Relaxed point defects in Al17P18H3 (R3m)

Each is one defect in a periodic cell, named by the atoms that it adds and removes. Nearby atoms may have rearranged, and its site needn't be the most stable one. Unless it was free, the lattice is the bulk crystal's, which may come from another functional.

One P vacancy (Al34H6P35, charge +2, atomic moments summing to 0.2 μB), loosely relaxed in r2SCAN:
75
Lattice="-5.8186 -10.0782 0 -11.6373 0 0 0 -6.7188 -12.7474" pbc="T T T"
Al -7.722 -13.415 -12.739
Al -3.906 -13.415 -12.738
Al -9.66 -10.06 -12.739
Al -1.961 -10.059 -12.736
Al -7.751 -6.755 -12.739
Al -3.872 -6.749 -12.736
P -11.645 -13.448 -10.5
P -15.491 -13.478 -10.362
P -7.794 -13.467 -10.364
P -13.536 -10.095 -10.361
P -9.738 -10.102 -10.364
P -7.776 -6.682 -10.363
P -3.87 -6.681 -10.362
P -5.821 -10.082 -10.341
Al -13.479 -14.504 -9.557
Al -9.801 -14.501 -9.563
Al -11.638 -11.324 -9.564
Al -7.77 -11.208 -9.617
Al -3.867 -11.208 -9.615
Al -5.818 -7.827 -9.614
Al -5.826 -14.34 -9.473
Al -9.508 -7.96 -9.474
Al -2.098 -7.933 -9.485
P -15.355 -11.288 -7.228
P -7.906 -11.284 -7.228
P -11.63 -11.212 -7.184
P -13.575 -7.84 -7.151
P -5.816 -7.652 -7.228
P -7.739 -4.467 -7.177
P -3.886 -4.465 -7.183
P -9.695 -7.839 -7.149
P -11.635 -4.482 -7.148
H -6.776 -10.631 -6.694
H -4.837 -10.62 -6.692
H -5.799 -8.954 -6.69
Al -13.511 -10.081 -6.357
Al -9.755 -10.081 -6.353
Al -11.64 -6.724 -6.367
Al -7.787 -6.663 -6.356
Al -3.846 -6.66 -6.358
Al -9.665 -3.412 -6.356
Al -1.968 -3.409 -6.354
Al -5.814 -3.358 -6.349
P -13.567 -10.092 -3.997
P -9.717 -10.09 -3.994
P -11.643 -6.726 -3.976
P -7.77 -6.708 -3.995
P -3.882 -6.708 -3.999
P -9.693 -3.38 -3.996
P -5.823 -3.365 -3.968
P -1.955 -3.375 -3.995
P -5.821 -10.084 -3.651
Al -15.454 -11.245 -3.19
Al -11.64 -11.207 -3.18
Al -7.822 -11.238 -3.186
Al -13.592 -7.851 -3.25
Al -9.692 -7.85 -3.245
Al -5.824 -7.766 -3.193
Al -11.641 -4.474 -3.245
Al -7.755 -4.48 -3.181
Al -3.885 -4.481 -3.181
Al -5.812 -10.075 -1.192
P -13.722 -7.923 -0.866
P -9.543 -7.919 -0.865
P -11.629 -4.308 -0.865
P -5.813 -7.759 -0.808
P -7.748 -4.474 -0.791
P -3.869 -4.475 -0.787
P -9.627 -1.155 -0.806
P -1.992 -1.151 -0.803
P -5.808 -1.116 -0.786
H -12.601 -7.276 -0.3
H -10.655 -7.268 -0.29
H -11.622 -5.595 -0.287
Al -5.811 -3.357 0

One P vacancy (Al34H6P35, charge -2, atomic moments summing to 0.3 μB), loosely relaxed in r2SCAN:
75
Lattice="-5.8186 -10.0782 0 -11.6373 0 0 0 -6.7188 -12.7474" pbc="T T T"
Al -3.899 -13.386 -12.732
Al -9.69 -10.04 -12.734
H -8.858 -14.634 -12.634
Al -7.701 -13.5 -12.635
P -3.884 -6.6 -10.58
P -11.642 -13.423 -10.497
P -15.506 -13.434 -10.356
P -9.728 -10.065 -10.35
P -13.587 -10.027 -10.386
P -5.821 -10.019 -10.375
P -11.664 -6.701 -10.373
P -7.789 -6.69 -10.396
P -7.73 -13.389 -10.27
Al -5.752 -7.724 -9.712
Al -13.493 -14.509 -9.597
Al -9.763 -14.5 -9.624
Al -11.67 -11.271 -9.617
Al -3.88 -11.171 -9.65
Al -7.747 -11.141 -9.598
Al -9.718 -7.813 -9.57
Al -2.043 -7.763 -9.628
Al -5.807 -14.55 -9.54
P -15.385 -11.306 -7.255
P -5.825 -7.606 -7.312
P -7.918 -11.265 -7.215
P -11.688 -11.211 -7.216
P -9.708 -7.854 -7.173
P -13.594 -7.817 -7.207
P -7.768 -4.521 -7.181
P -3.891 -4.455 -7.203
P -11.634 -4.509 -7.141
H -5.74 -8.934 -6.87
H -4.861 -10.665 -6.668
H -6.873 -10.583 -6.54
Al -13.568 -10.053 -6.389
Al -9.799 -10.089 -6.369
Al -3.863 -6.667 -6.385
Al -5.851 -3.376 -6.383
Al -1.959 -3.408 -6.358
Al -11.638 -6.756 -6.311
Al -7.805 -6.732 -6.279
Al -9.683 -3.433 -6.346
P -5.847 -10.09 -4.118
P -9.746 -10.181 -4.03
P -13.637 -10.121 -4.018
P -3.95 -6.733 -4.008
P -9.724 -3.386 -3.969
P -5.9 -3.426 -3.989
P -1.968 -3.38 -3.98
P -11.62 -6.818 -3.903
P -7.885 -6.848 -3.894
Al -13.635 -7.866 -3.278
Al -11.692 -11.251 -3.203
Al -15.632 -11.176 -3.226
Al -7.717 -11.164 -3.231
Al -5.879 -7.933 -3.222
Al -7.819 -4.592 -3.171
Al -11.667 -4.538 -3.237
Al -3.923 -4.491 -3.206
Al -9.771 -8.089 -2.822
P -13.713 -7.908 -0.887
P -11.703 -4.24 -0.851
P -5.781 -7.811 -0.813
P -7.814 -4.545 -0.769
P -3.909 -4.432 -0.808
P -9.724 -1.115 -0.821
P -5.814 -1.079 -0.83
P -2.019 -0.957 -0.849
Al -9.714 -9.534 -0.392
H -12.506 -7.337 -0.436
H -11.734 -5.504 -0.21
Al -5.845 -10.05 -0.032
Al -5.879 -3.315 -0.036
Al -2.048 -3.172 -0.019
Al -7.774 -0.053 -0.032

One P vacancy (Al34H6P35, charge -4, atomic moments summing to 0.3 μB), loosely relaxed in r2SCAN:
75
Lattice="-5.8186 -10.0782 0 -11.6373 0 0 0 -6.7188 -12.7474" pbc="T T T"
Al -7.662 -13.443 -12.702
Al -3.953 -13.443 -12.698
Al -5.808 -10.075 -12.737
Al -9.651 -9.996 -12.705
Al -1.959 -9.991 -12.684
Al -7.796 -6.783 -12.701
Al -3.81 -6.782 -12.685
Al -11.598 -6.703 -12.178
P -11.674 -13.465 -10.452
P -9.731 -10.051 -10.351
P -15.607 -13.532 -10.337
P -7.748 -13.484 -10.347
P -5.825 -10.084 -10.336
P -13.554 -9.998 -10.33
P -7.883 -6.755 -10.341
P -3.792 -6.746 -10.331
Al -5.96 -15.133 -9.775
Al -10.271 -7.676 -9.781
Al -9.762 -14.542 -9.653
Al -11.652 -11.268 -9.655
Al -7.811 -11.23 -9.674
Al -3.835 -11.245 -9.675
Al -5.835 -7.778 -9.673
Al -12.995 -7.508 -9.684
Al -13.567 -14.556 -9.637
P -15.328 -11.296 -7.258
P -7.92 -11.29 -7.258
P -5.812 -7.626 -7.257
P -11.628 -11.19 -7.207
P -13.542 -7.817 -7.209
P -9.715 -7.821 -7.236
P -11.632 -4.497 -7.232
P -7.754 -4.476 -7.192
P -3.871 -4.472 -7.204
H -6.798 -10.644 -6.704
H -4.809 -10.636 -6.715
H -5.8 -8.923 -6.714
Al -11.629 -13.431 -6.408
Al -13.512 -10.024 -6.384
Al -9.745 -10.02 -6.386
Al -11.626 -6.711 -6.381
Al -7.828 -6.698 -6.386
Al -3.802 -6.689 -6.384
Al -9.714 -3.427 -6.386
Al -1.916 -3.426 -6.385
P -5.817 -10.083 -4.102
P -13.594 -10.104 -3.992
P -9.678 -10.111 -3.988
P -11.632 -6.719 -3.952
P -7.733 -6.731 -3.994
P -3.908 -6.73 -3.991
P -5.819 -3.364 -3.992
P -9.69 -3.34 -3.995
P -1.955 -3.334 -3.987
Al -13.595 -7.853 -3.255
Al -9.671 -7.86 -3.252
Al -11.638 -4.45 -3.251
Al -15.596 -11.153 -3.16
Al -11.637 -11.195 -3.18
Al -5.816 -7.939 -3.158
Al -7.76 -4.486 -3.185
Al -3.874 -4.489 -3.18
Al -7.661 -11.147 -3.139
P -13.734 -7.93 -0.864
P -9.505 -7.94 -0.867
P -11.628 -4.265 -0.867
P -5.801 -7.893 -0.785
P -7.748 -4.478 -0.793
P -3.854 -4.474 -0.784
P -9.731 -1.081 -0.789
P -5.798 -1.105 -0.784
P -1.855 -1.074 -0.752
H -12.614 -7.282 -0.308
H -10.616 -7.279 -0.309
H -11.611 -5.556 -0.306

One H vacancy (Al34H5P36, charge +1), loosely relaxed in r2SCAN:
75
Lattice="-5.8186 -10.0782 0 -11.6373 0 0 0 -6.7188 -12.7474" pbc="T T T"
Al -7.766 -13.37 -12.697
Al -3.956 -13.404 -12.743
Al -5.813 -10.06 -12.745
Al -3.898 -6.718 -12.711
P -15.499 -13.463 -10.378
P -11.569 -13.482 -10.422
P -13.557 -10.089 -10.379
P -9.694 -10.075 -10.377
P -11.633 -6.726 -10.364
P -7.765 -6.737 -10.381
P -7.729 -13.444 -10.339
P -5.809 -10.086 -10.347
P -3.856 -6.742 -10.347
Al -13.521 -14.568 -9.632
Al -9.684 -14.568 -9.572
Al -5.795 -14.575 -9.557
Al -11.611 -11.249 -9.633
Al -7.757 -11.199 -9.607
Al -3.854 -11.218 -9.633
Al -1.918 -7.857 -9.561
Al -9.699 -7.843 -9.566
Al -5.814 -7.836 -9.615
P -15.354 -11.291 -7.251
P -7.907 -11.273 -7.221
P -11.623 -11.217 -7.219
P -13.562 -7.842 -7.173
P -9.695 -7.835 -7.179
P -5.82 -7.655 -7.231
P -11.621 -4.484 -7.17
P -7.728 -4.474 -7.218
P -3.866 -4.477 -7.183
H -4.828 -10.637 -6.683
H -5.8 -8.942 -6.659
H -6.796 -10.628 -6.639
Al -11.626 -13.441 -6.384
Al -13.52 -10.076 -6.382
Al -9.754 -10.056 -6.356
Al -11.629 -6.723 -6.371
Al -7.8 -6.678 -6.355
Al -3.839 -6.69 -6.366
Al -9.666 -3.412 -6.376
Al -1.938 -3.403 -6.365
P -5.835 -10.088 -4.078
P -13.591 -10.119 -4.008
P -9.714 -10.086 -3.973
P -11.662 -6.725 -3.97
P -7.774 -6.723 -3.97
P -3.918 -6.73 -3.995
P -9.689 -3.36 -4
P -5.827 -3.375 -3.995
P -1.962 -3.352 -3.995
Al -13.614 -7.872 -3.279
Al -11.644 -4.464 -3.261
Al -15.594 -11.173 -3.233
Al -11.647 -11.217 -3.194
Al -7.714 -11.166 -3.228
Al -5.845 -7.925 -3.224
Al -9.718 -7.846 -3.167
Al -7.76 -4.483 -3.187
Al -3.888 -4.491 -3.202
P -13.751 -7.935 -0.894
P -11.633 -4.281 -0.877
P -9.602 -7.873 -0.761
P -5.866 -7.83 -0.826
P -3.884 -4.469 -0.812
P -7.752 -4.446 -0.797
P -9.724 -1.09 -0.832
P -5.817 -1.111 -0.805
P -1.954 -1.089 -0.831
H -12.612 -7.272 -0.392
H -11.606 -5.585 -0.34
Al -5.846 -10.057 -0.001
Al -9.664 -3.29 -0.001
Al -1.987 -3.305 0.001
Al -7.783 -0.05 -0.003

One H vacancy (Al34H5P36, charge -1), loosely relaxed in r2SCAN:
75
Lattice="-5.8186 -10.0782 0 -11.6373 0 0 0 -6.7188 -12.7474" pbc="T T T"
Al -3.93 -13.428 -12.735
Al -1.964 -10.044 -12.736
P -11.662 -13.436 -10.458
P -15.516 -13.463 -10.358
P -7.778 -13.466 -10.385
P -13.564 -10.082 -10.358
P -9.725 -10.088 -10.372
P -11.639 -6.726 -10.37
P -7.778 -6.704 -10.368
P -3.873 -6.701 -10.386
P -5.826 -10.079 -10.344
Al -5.835 -14.561 -9.579
Al -13.505 -14.514 -9.579
Al -9.783 -14.514 -9.611
Al -11.643 -11.294 -9.584
Al -7.783 -11.225 -9.645
Al -3.867 -11.213 -9.635
Al -9.7 -7.847 -9.574
Al -5.815 -7.807 -9.645
Al -1.95 -7.832 -9.583
P -15.349 -11.288 -7.244
P -7.92 -11.288 -7.247
P -11.626 -11.192 -7.181
P -13.573 -7.833 -7.183
P -9.692 -7.837 -7.18
P -5.817 -7.643 -7.249
P -11.634 -4.477 -7.179
P -7.751 -4.482 -7.177
P -3.879 -4.472 -7.197
H -6.797 -10.646 -6.681
H -4.821 -10.635 -6.669
H -5.799 -8.933 -6.686
Al -11.633 -13.434 -6.382
Al -13.519 -10.062 -6.357
Al -11.633 -6.72 -6.371
Al -3.84 -6.674 -6.362
Al -9.679 -3.411 -6.358
Al -1.956 -3.41 -6.36
Al -9.744 -10.057 -6.337
Al -7.796 -6.685 -6.339
P -5.826 -10.086 -4.109
P -13.592 -10.101 -3.986
P -9.689 -10.095 -3.968
P -11.622 -6.736 -3.983
P -7.746 -6.731 -3.97
P -3.9 -6.729 -3.989
P -5.82 -3.366 -3.99
P -9.689 -3.349 -3.988
P -1.951 -3.349 -3.988
Al -13.58 -7.846 -3.254
Al -11.636 -4.476 -3.256
Al -15.601 -11.156 -3.218
Al -11.635 -11.203 -3.185
Al -7.682 -11.156 -3.201
Al -5.821 -7.936 -3.206
Al -7.755 -4.488 -3.185
Al -3.879 -4.486 -3.196
Al -9.664 -7.862 -3.115
P -13.718 -7.915 -0.865
P -11.63 -4.322 -0.87
P -9.762 -7.791 -0.795
P -5.825 -7.831 -0.81
P -7.739 -4.491 -0.795
P -3.871 -4.479 -0.801
P -9.693 -1.116 -0.817
P -5.796 -1.115 -0.795
P -1.941 -1.113 -0.804
H -11.508 -5.641 -0.373
H -12.556 -7.318 -0.329
Al -5.82 -10.073 -0.024
Al -9.675 -9.986 -0.048
Al -7.819 -6.777 -0.047
Al -5.811 -3.356 -0.007
Al -9.656 -3.332 -0.008
Al -7.76 -0.045 -0.003

One interstitial Al atom (Al35H6P36, charge +1), loosely relaxed in r2SCAN:
77
Lattice="-5.8186 -10.0782 0 -11.6373 0 0 0 -6.7188 -12.7474" pbc="T T T"
Al -7.706 -13.452 -12.73
Al -3.929 -13.452 -12.727
Al -9.66 -10.077 -12.722
Al -5.814 -10.091 -12.728
Al -1.971 -10.08 -12.719
Al -7.75 -6.779 -12.7
Al -3.877 -6.779 -12.703
P -11.644 -13.465 -10.498
P -15.513 -13.506 -10.361
P -7.777 -13.502 -10.365
P -13.555 -10.111 -10.357
P -9.737 -10.108 -10.361
P -11.643 -6.765 -10.369
P -5.826 -10.107 -10.328
P -7.769 -6.725 -10.336
P -3.882 -6.729 -10.338
Al -3.853 -11.254 -9.676
Al -7.797 -11.249 -9.683
Al -5.826 -14.612 -9.591
Al -13.492 -14.532 -9.588
Al -9.792 -14.534 -9.59
Al -11.642 -11.327 -9.591
Al -9.699 -7.867 -9.568
Al -1.946 -7.869 -9.569
Al -5.824 -7.845 -9.609
P -15.341 -11.281 -7.275
P -7.931 -11.28 -7.286
P -11.631 -11.216 -7.188
P -13.586 -7.865 -7.176
P -9.672 -7.859 -7.173
P -5.812 -7.625 -7.217
P -11.638 -4.585 -7.209
P -3.875 -4.457 -7.188
P -7.756 -4.447 -7.186
H -6.859 -10.427 -6.949
H -4.759 -10.402 -6.94
H -5.808 -8.907 -6.624
Al -13.507 -10.079 -6.36
Al -9.761 -10.075 -6.361
Al -11.635 -6.79 -6.386
Al -7.801 -6.654 -6.365
Al -3.826 -6.659 -6.364
Al -9.739 -3.44 -6.397
Al -5.814 -3.365 -6.37
Al -1.898 -3.433 -6.405
Al -5.809 -11.912 -5.341
P -13.576 -10.093 -3.983
P -9.7 -10.097 -3.985
P -11.64 -6.737 -3.981
P -7.765 -6.709 -3.992
P -3.88 -6.71 -3.988
P -5.82 -3.365 -3.98
P -9.695 -3.337 -4.005
P -1.944 -3.328 -4.013
P -5.815 -10.078 -3.902
Al -11.64 -4.483 -3.26
Al -11.637 -11.21 -3.177
Al -13.584 -7.852 -3.233
Al -9.691 -7.854 -3.236
Al -5.818 -7.804 -3.203
Al -7.738 -4.479 -3.165
Al -3.898 -4.481 -3.169
Al -15.494 -11.17 -3.11
Al -7.773 -11.169 -3.11
P -13.726 -7.947 -0.852
P -9.539 -7.948 -0.858
P -11.633 -4.306 -0.883
P -5.816 -7.863 -0.821
P -7.746 -4.498 -0.78
P -3.88 -4.5 -0.783
P -9.677 -1.142 -0.758
P -5.812 -1.136 -0.788
P -1.944 -1.143 -0.755
H -11.617 -5.611 -0.358
H -12.621 -7.294 -0.262
H -10.641 -7.291 -0.27
Al -11.632 -0.023 -0.001

One interstitial Al atom (Al35H6P36, charge +3), loosely relaxed in r2SCAN:
77
Lattice="-5.8186 -10.0782 0 -11.6373 0 0 0 -6.7188 -12.7474" pbc="T T T"
P -15.416 -13.471 -10.392
P -7.683 -13.482 -10.406
P -5.81 -10.092 -10.41
P -13.65 -10.039 -10.435
P -9.681 -10.022 -10.404
P -3.868 -6.827 -10.433
P -11.617 -6.726 -10.385
P -7.721 -6.644 -10.39
P -11.418 -13.329 -10.211
Al -9.576 -14.722 -9.73
Al -7.737 -11.207 -9.714
Al -3.889 -11.241 -9.665
Al -11.705 -11.037 -9.734
Al -5.845 -7.854 -9.663
Al -5.729 -14.575 -9.591
Al -9.654 -7.781 -9.591
Al -1.904 -7.836 -9.591
Al -13.429 -14.491 -9.544
Al -10.03 -12.524 -8.253
P -8.118 -11.422 -7.4
P -15.426 -11.32 -7.282
P -5.865 -7.721 -7.281
P -11.701 -11.173 -7.185
P -13.567 -7.848 -7.208
P -9.707 -7.835 -7.207
P -3.876 -4.568 -7.183
P -11.626 -4.513 -7.206
P -7.776 -4.504 -7.18
H -4.982 -10.712 -6.857
H -5.941 -9.055 -6.849
Al -13.66 -10.053 -6.369
Al -9.748 -10.034 -6.373
Al -3.885 -6.826 -6.367
Al -11.632 -6.732 -6.377
Al -7.812 -6.714 -6.369
Al -9.709 -3.431 -6.369
Al -1.913 -3.449 -6.371
Al -5.92 -3.433 -6.275
H -5.873 -10.134 -5.251
P -13.578 -10.108 -4.018
P -9.698 -10.1 -4.02
P -11.637 -6.74 -3.99
P -7.757 -6.734 -4.008
P -3.887 -6.735 -4.018
P -9.695 -3.382 -4.007
P -5.821 -3.381 -3.95
P -1.94 -3.378 -4.018
P -5.824 -10.105 -3.837
Al -13.579 -7.861 -3.272
Al -9.689 -7.86 -3.26
Al -11.635 -4.493 -3.258
Al -15.477 -11.246 -3.191
Al -11.631 -11.204 -3.217
Al -7.798 -11.24 -3.197
Al -5.821 -7.813 -3.194
Al -7.772 -4.507 -3.195
Al -3.864 -4.5 -3.217
P -13.702 -7.929 -0.893
P -9.529 -7.938 -0.878
P -11.629 -4.305 -0.877
P -5.779 -7.852 -0.824
P -7.752 -4.492 -0.815
P -3.873 -4.493 -0.84
P -9.677 -1.107 -0.821
P -5.816 -1.132 -0.839
P -1.913 -1.115 -0.832
H -12.569 -7.28 -0.374
H -10.634 -7.262 -0.33
H -11.614 -5.598 -0.323
Al -5.811 -3.371 -0.059
Al -1.982 -3.327 -0.064
Al -3.865 -0.071 -0.061
Al -17.436 -10.083 -0.017
Al -7.684 -6.724 -0.037
Al -3.889 -6.708 -0.013
Al -9.652 -3.322 -0.035
Al -7.743 -0.04 -0.012

One interstitial Al atom (Al35H6P36, charge -1), loosely relaxed in r2SCAN:
77
Lattice="-5.8186 -10.0782 0 -11.6373 0 0 0 -6.7188 -12.7474" pbc="T T T"
Al -9.684 -16.734 -12.694
Al -15.441 -13.458 -12.727
Al -7.638 -13.413 -12.735
Al -5.776 -10.023 -12.695
Al -2.012 -9.971 -12.691
Al -11.567 -6.729 -12.7
Al -9.66 -10.317 -12.592
Al -10.402 -12.82 -12.137
P -15.518 -13.401 -10.322
P -7.763 -13.395 -10.334
P -13.561 -10.039 -10.302
P -9.716 -9.985 -10.252
P -5.817 -10.034 -10.282
P -11.641 -6.672 -10.293
P -7.77 -6.676 -10.337
P -3.872 -6.66 -10.3
P -11.623 -13.377 -10.232
Al -13.585 -14.53 -9.554
Al -7.784 -11.152 -9.577
Al -3.865 -11.164 -9.561
Al -5.824 -7.771 -9.567
Al -9.686 -14.508 -9.464
Al -5.816 -14.505 -9.512
Al -11.613 -11.143 -9.454
Al -9.688 -7.753 -9.476
Al -1.936 -7.793 -9.501
P -15.334 -11.23 -7.172
P -7.912 -11.217 -7.184
P -5.799 -7.587 -7.174
P -11.617 -11.121 -7.074
P -13.562 -7.782 -7.102
P -9.678 -7.746 -7.083
P -11.619 -4.409 -7.112
P -7.728 -4.41 -7.145
P -3.858 -4.415 -7.092
H -6.784 -10.594 -6.618
H -4.815 -10.598 -6.584
H -5.8 -8.874 -6.591
Al -11.622 -13.371 -6.299
Al -9.722 -9.975 -6.264
Al -11.631 -6.648 -6.293
Al -7.767 -6.606 -6.271
Al -3.823 -6.628 -6.263
Al -9.658 -3.351 -6.289
Al -1.934 -3.33 -6.295
Al -13.524 -10.003 -6.244
P -5.8 -10.05 -4.018
P -13.6 -10.046 -3.884
P -9.678 -10.013 -3.894
P -11.667 -6.672 -3.922
P -7.708 -6.676 -3.905
P -3.884 -6.678 -3.902
P -9.676 -3.301 -3.919
P -5.807 -3.309 -3.922
P -1.97 -3.271 -3.936
Al -11.655 -4.409 -3.271
Al -11.635 -11.155 -3.102
Al -15.585 -11.124 -3.079
Al -7.677 -11.087 -3.132
Al -5.787 -7.896 -3.123
Al -9.68 -7.742 -3.136
Al -7.73 -4.434 -3.128
Al -3.876 -4.437 -3.115
Al -13.613 -7.808 -3.03
H -11.46 -8.979 -2.383
H -11.786 -8.629 -1.754
P -11.744 -4.282 -0.89
P -9.558 -7.809 -0.762
P -7.648 -4.451 -0.76
P -13.527 -7.801 -0.691
P -5.735 -7.841 -0.732
P -3.868 -4.458 -0.726
P -9.686 -1.261 -0.691
P -5.809 -1.08 -0.707
P -1.926 -1.045 -0.731
H -12.081 -5.662 -0.611
Al -13.641 -10.03 -0.003

One interstitial Al atom (Al35H6P36, charge -3), loosely relaxed in r2SCAN:
77
Lattice="-5.8186 -10.0782 0 -11.6373 0 0 0 -6.7188 -12.7474" pbc="T T T"
Al -3.924 -13.43 -12.665
Al -5.843 -10.097 -12.693
Al -1.987 -10.057 -12.67
Al -7.769 -6.769 -12.655
Al -3.882 -6.778 -12.671
Al -11.632 -6.733 -12.728
P -7.786 -13.618 -10.476
P -9.826 -10.06 -10.465
P -11.635 -13.445 -10.388
P -15.499 -13.469 -10.307
P -13.569 -10.114 -10.307
P -5.842 -10.111 -10.325
P -11.631 -6.752 -10.335
P -7.772 -6.699 -10.297
P -3.893 -6.734 -10.306
Al -7.883 -11.31 -10.033
Al -5.813 -14.585 -9.55
Al -13.495 -14.511 -9.475
Al -9.78 -14.546 -9.477
Al -11.634 -11.296 -9.457
Al -3.863 -11.226 -9.491
Al -9.686 -7.871 -9.524
Al -1.945 -7.865 -9.525
Al -5.836 -7.834 -9.501
P -8.204 -11.51 -7.789
H -6.934 -10.841 -7.76
P -15.381 -11.175 -7.185
P -5.775 -7.679 -7.188
P -11.588 -4.508 -7.176
P -11.459 -11.126 -7.07
P -13.549 -7.85 -7.142
P -9.629 -7.868 -7.14
P -7.749 -4.424 -7.093
P -3.757 -4.428 -7.091
H -5.556 -10.319 -6.825
H -6.038 -9.456 -6.726
Al -11.575 -13.403 -6.381
Al -15.535 -13.343 -6.396
Al -13.486 -10.136 -6.415
Al -11.594 -6.749 -6.415
Al -7.71 -6.68 -6.4
Al -3.865 -6.666 -6.405
Al -7.553 -13.271 -6.315
Al -9.313 -10.084 -6.245
Al -6.718 -10.858 -5.705
P -13.589 -10.088 -3.999
P -11.667 -6.71 -3.988
P -7.78 -6.742 -3.995
P -3.897 -6.719 -3.993
P -9.729 -3.344 -3.998
P -9.796 -10.118 -3.89
P -5.851 -3.369 -3.95
P -2.055 -3.361 -3.938
P -5.799 -10.076 -3.727
Al -9.732 -7.865 -3.262
Al -11.704 -4.432 -3.297
Al -15.496 -11.192 -3.176
Al -13.606 -7.855 -3.246
Al -5.815 -7.825 -3.199
Al -7.794 -4.494 -3.211
Al -11.713 -11.208 -3.124
Al -7.815 -11.183 -3.146
Al -3.932 -4.514 -3.13
P -9.574 -7.955 -0.879
P -11.678 -4.294 -0.907
P -13.728 -7.932 -0.837
P -5.776 -7.848 -0.808
P -7.784 -4.508 -0.796
P -9.669 -1.103 -0.792
P -3.904 -4.493 -0.734
P -5.843 -1.14 -0.733
P -1.953 -1.129 -0.742
H -12.62 -7.291 -0.256
H -11.607 -5.571 -0.31
H -10.61 -7.248 -0.228
Al -7.706 -6.782 -0.048
Al -9.713 -3.311 -0.041

One interstitial Al atom (Al35H6P36, charge +2, atomic moments summing to 0.4 μB), loosely relaxed in r2SCAN:
77
Lattice="-5.8186 -10.0782 0 -11.6373 0 0 0 -6.7188 -12.7474" pbc="T T T"
Al -7.714 -13.43 -12.744
Al -9.655 -10.068 -12.745
P -11.645 -13.461 -10.471
P -15.513 -13.481 -10.394
P -7.765 -13.449 -10.355
P -13.596 -10.078 -10.415
P -9.695 -10.106 -10.356
P -5.765 -10.064 -10.413
P -3.871 -6.764 -10.415
P -11.644 -6.74 -10.38
P -7.779 -6.723 -10.394
Al -9.768 -14.607 -9.712
Al -11.698 -11.262 -9.713
Al -7.671 -11.165 -9.664
Al -3.859 -11.242 -9.672
Al -5.83 -7.824 -9.671
Al -5.814 -14.58 -9.59
Al -13.522 -14.544 -9.625
Al -1.935 -7.855 -9.603
Al -9.7 -7.85 -9.591
Al -9.688 -12.329 -8.233
P -15.362 -11.315 -7.284
P -7.825 -11.252 -7.256
P -5.828 -7.669 -7.283
P -11.631 -11.217 -7.221
P -13.562 -7.846 -7.212
P -9.704 -7.839 -7.201
P -11.628 -4.508 -7.2
P -7.772 -4.502 -7.227
P -3.879 -4.488 -7.22
H -4.888 -10.668 -6.834
H -5.851 -9 -6.833
Al -13.574 -10.059 -6.382
Al -9.682 -10.04 -6.367
Al -11.633 -6.733 -6.381
Al -7.803 -6.698 -6.391
Al -3.845 -6.749 -6.381
Al -9.689 -3.433 -6.391
Al -5.889 -3.416 -6.354
Al -1.885 -3.388 -6.366
H -5.899 -10.145 -5.237
P -13.582 -10.113 -4.021
P -9.706 -10.107 -4.011
P -11.647 -6.745 -3.987
P -7.767 -6.734 -4.021
P -3.894 -6.736 -4.021
P -9.7 -3.389 -4.021
P -5.834 -3.388 -3.994
P -1.95 -3.381 -4.01
P -5.832 -10.105 -3.825
Al -13.592 -7.867 -3.265
Al -9.694 -7.863 -3.255
Al -11.639 -4.494 -3.255
Al -15.484 -11.256 -3.192
Al -11.642 -11.221 -3.223
Al -7.806 -11.245 -3.178
Al -5.836 -7.81 -3.193
Al -7.771 -4.505 -3.202
Al -3.884 -4.5 -3.223
P -13.738 -7.948 -0.89
P -9.54 -7.935 -0.876
P -11.629 -4.317 -0.876
P -5.822 -7.857 -0.818
P -7.748 -4.49 -0.814
P -3.876 -4.502 -0.843
P -9.701 -1.138 -0.818
P -5.823 -1.128 -0.844
P -1.934 -1.132 -0.815
H -12.619 -7.301 -0.334
H -10.663 -7.291 -0.322
H -11.634 -5.609 -0.318
Al -5.803 -3.366 -0.058
Al -3.926 -6.721 -0.011
Al -1.981 -3.347 -0.035
Al -7.77 -0.064 -0.011
Al -3.876 -0.065 -0.034
Al -11.637 -0.017 -0.011
